Relaxed structures: GaSb/Cd0.8125Mg0.1875S0.4375Se0.5625 on GaSb(110)

Each layer is strained to the substrate's lattice, and an alloy is one quasirandom cell.

Bulk Cd0.8125Mg0.1875S0.4375Se0.5625, strained in its (110) plane (13 Cd, 3 Mg, 7 S and 9 Se atoms), relaxed in r2SCAN+rVV10:
32
Lattice="8.6394 0 0 0 12.218 0 0 0 8.2399" pbc="T T T"
S 6.499 4.527 1.001
Cd 4.399 6.016 1.027
S 6.502 10.666 1.05
S 2.136 10.757 1.049
Cd 8.616 12.169 1.025
Se 2.139 4.607 1.053
Cd 8.554 6.075 1.083
Cd 4.337 12.099 1.071
S 4.333 1.518 3.048
Cd 6.47 2.96 3.034
Cd 2.093 9.122 3.029
Mg 6.561 9.182 3.029
S 8.617 1.527 3.051
Cd 2.159 2.893 3.075
Se 4.385 7.732 3.059
S 8.567 7.721 3.055
Cd 4.347 0.016 5.11
Se 2.134 4.59 5.125
Cd 4.335 6.089 5.146
Cd 8.61 6.153 5.084
Se 6.501 10.675 5.132
Se 2.133 10.762 5.132
Cd 8.601 0.087 5.162
Se 6.497 4.528 5.181
Cd 2.093 2.958 7.221
Se 4.396 7.73 7.235
Se 8.586 7.72 7.233
Se 4.387 1.579 7.253
S 8.566 1.566 7.255
Mg 6.562 3.031 7.288
Cd 2.17 9.186 7.27
Mg 6.502 9.248 7.272

A superlattice of the two layers (26 Cd, 32 Ga, 6 Mg, 14 S, 32 Sb and 18 Se atoms), relaxed in r2SCAN:
128
Lattice="8.6394 0 0 0 12.218 0 0 0 33.7586" pbc="T T T"
Sb 6.48 10.816 1.043
Ga 4.352 0.134 1.149
Ga 8.596 0.163 1.094
Sb 6.484 4.68 1.055
Sb 2.152 4.77 1.145
Sb 2.149 10.907 1.132
Ga 4.356 6.222 1.153
Ga 8.6 6.233 1.155
Sb 4.326 1.759 3.243
Sb 8.628 1.756 3.224
Sb 4.325 7.869 3.23
Sb 8.629 7.868 3.239
Ga 2.155 3.276 3.301
Ga 6.479 3.301 3.289
Ga 2.153 9.396 3.285
Ga 6.481 9.415 3.269
Ga 0 0.212 5.38
Ga 4.317 0.215 5.396
Sb 6.477 4.808 5.449
Ga 0 6.328 5.398
Ga 4.316 6.334 5.392
Sb 6.477 10.909 5.441
Sb 2.16 4.8 5.452
Sb 2.16 10.903 5.451
Sb 8.638 1.741 7.547
Sb 4.319 1.742 7.56
Ga 2.158 3.267 7.604
Ga 6.479 3.27 7.601
Sb -0.001 7.855 7.562
Sb 4.318 7.856 7.558
Ga 2.158 9.381 7.612
Ga 6.479 9.382 7.601
Ga 4.321 0.214 9.715
Ga 8.637 0.217 9.708
Ga 4.32 6.321 9.706
Ga 8.638 6.323 9.713
Sb 2.158 4.799 9.755
Sb 6.48 4.795 9.763
Sb 2.158 10.909 9.769
Sb 6.48 10.904 9.765
Sb 0 1.747 11.864
Sb 4.319 1.747 11.867
Ga 2.159 3.274 11.917
Ga 6.48 3.272 11.935
Sb 0.001 7.848 11.87
Sb 4.318 7.85 11.859
Ga 2.159 9.378 11.933
Ga 6.479 9.371 11.933
Ga 4.323 0.227 14.017
Ga 8.636 0.22 14.011
Ga -0.001 6.335 14.027
Ga 4.32 6.344 14.017
Sb 2.162 4.802 14.083
Sb 6.477 4.804 14.105
Sb 2.161 10.912 14.098
Sb 6.478 10.911 14.095
Sb 4.329 1.67 16.209
Sb 8.63 1.667 16.202
Ga 2.156 3.163 16.171
Ga 6.483 3.199 16.228
Sb 4.325 7.814 16.192
Sb 8.636 7.813 16.201
Ga 2.159 9.324 16.233
Ga 6.482 9.33 16.236
Cd 4.391 5.936 18.225
Se 2.149 4.437 18.288
S 6.489 4.393 18.265
Cd 8.565 5.98 18.274
S 2.152 10.537 18.253
S 6.491 10.495 18.304
Cd 4.332 12.004 18.255
Cd 8.629 12.024 18.265
S 4.337 1.31 20.338
Cd 2.163 2.673 20.303
Cd 6.48 2.735 20.263
Cd 2.097 8.893 20.261
Mg 6.552 8.947 20.266
S 8.624 1.312 20.363
Se 4.387 7.522 20.37
S 8.565 7.517 20.353
Se 6.503 4.305 22.42
Se 2.135 4.382 22.353
Cd 4.345 5.868 22.442
Cd 8.607 5.944 22.373
Se 6.504 10.449 22.37
Se 2.137 10.553 22.355
Cd 4.359 12.018 22.39
Cd 8.599 12.086 22.464
Se 4.389 1.368 24.528
S 8.566 1.359 24.544
Cd 2.095 2.757 24.454
Mg 6.559 2.815 24.526
Se 4.389 7.513 24.526
Se 8.576 7.516 24.514
Cd 2.165 8.979 24.492
Mg 6.483 9.032 24.516
S 6.504 4.312 26.475
Se 2.143 4.386 26.545
S 6.502 10.448 26.527
S 2.143 10.54 26.524
Cd 8.622 11.953 26.549
Cd 4.404 5.802 26.561
Cd 8.561 5.861 26.596
Cd 4.341 11.891 26.588
Cd 6.481 2.734 28.489
Cd 2.098 8.894 28.489
Mg 6.556 8.951 28.48
S 4.343 1.292 28.582
S 8.621 1.295 28.592
Cd 2.165 2.663 28.559
Se 4.391 7.502 28.609
S 8.564 7.5 28.58
Se 6.506 4.31 30.63
Se 2.132 4.361 30.604
Cd 8.627 5.927 30.612
Se 2.14 10.533 30.587
Se 6.507 10.456 30.572
Cd 4.327 5.842 30.694
Cd 4.342 12.003 30.652
Cd 8.623 12.071 30.714
Mg 6.56 2.813 32.711
Mg 6.479 8.992 32.669
Se 4.352 1.43 32.773
S 8.6 1.398 32.804
Se 4.351 7.519 32.786
Se 8.608 7.523 32.771
Cd 2.161 9.088 32.823
Cd 2.087 2.927 32.853
